Relaxed structures from a DFT study of gaseous RhCp(OH2); name: aqua(cyclopentadienyl)rhodium

They can include metastable forms and fragments. An ion may have rearranged or come apart. Learned potentials proposed many of the starting structures.

The neutral form of RhCp(OH2) (5 C, 7 H, 1 O and 1 Rh atoms, triplet), relaxed in ωB97X-D3(BJ):
14
pbc="F F F"
Rh -0.369 -0.535 0.766
C 0.807 -1.26 -0.96
C -0.389 -0.654 -1.464
C -0.342 0.74 -1.156
C 0.877 0.997 -0.461
C 1.588 -0.234 -0.339
H 1.101 -2.303 -1.085
H -1.171 -1.158 -2.033
H -1.091 1.482 -1.434
H 1.22 1.97 -0.107
H 2.571 -0.364 0.115
O -1.332 0.156 2.714
H -2.292 0.054 2.688
H -1.177 1.109 2.755

The cation of RhCp(OH2) (5 C, 7 H, 1 O and 1 Rh atoms, charge +1, doublet), relaxed in ωB97X-D3(BJ):
14
pbc="F F F"
Rh -0.309 -0.556 0.699
C 0.813 -1.252 -0.977
C -0.38 -0.66 -1.508
C -0.409 0.675 -1.041
C 0.849 0.945 -0.338
C 1.623 -0.231 -0.36
H 1.106 -2.297 -1.099
H -1.16 -1.17 -2.073
H -1.202 1.403 -1.216
H 1.137 1.903 0.096
H 2.607 -0.373 0.086
O -1.342 0.272 2.404
H -2.307 0.271 2.481
H -1.026 1.072 2.847

The anion of RhCp(OH2) (5 C, 7 H, 1 O and 1 Rh atoms, charge -1, quartet), relaxed in ωB97X-D3(BJ):
14
pbc="F F F"
Rh -0.836 -0.991 0.509
C 0.698 -1.431 -1.173
C -0.285 -0.541 -1.703
C -0.202 0.687 -0.982
C 0.832 0.557 -0.005
C 1.389 -0.753 -0.125
H 0.895 -2.447 -1.518
H -0.972 -0.758 -2.522
H -0.813 1.574 -1.152
H 1.169 1.335 0.682
H 2.206 -1.158 0.472
O -1.277 1.693 2.645
H -0.86 1.174 1.929
H -1.944 1.06 2.945

The neutral form of Rh(OH2) (2 H, 1 O and 1 Rh atoms, doublet), relaxed in ωB97X-D3(BJ):
4
pbc="F F F"
Rh -0.66 -1.531 0.687
O 0.377 0.162 -0.28
H 0.569 0.783 0.431
H -0.286 0.586 -0.837

The anion of Rh(OH2) (2 H, 1 O and 1 Rh atoms, charge -1, triplet), relaxed in ωB97X-D3(BJ):
4
pbc="F F F"
Rh -1.069 -1.724 1.001
O 0.547 0.893 -0.526
H 0.678 0.528 0.362
H -0.157 0.303 -0.837
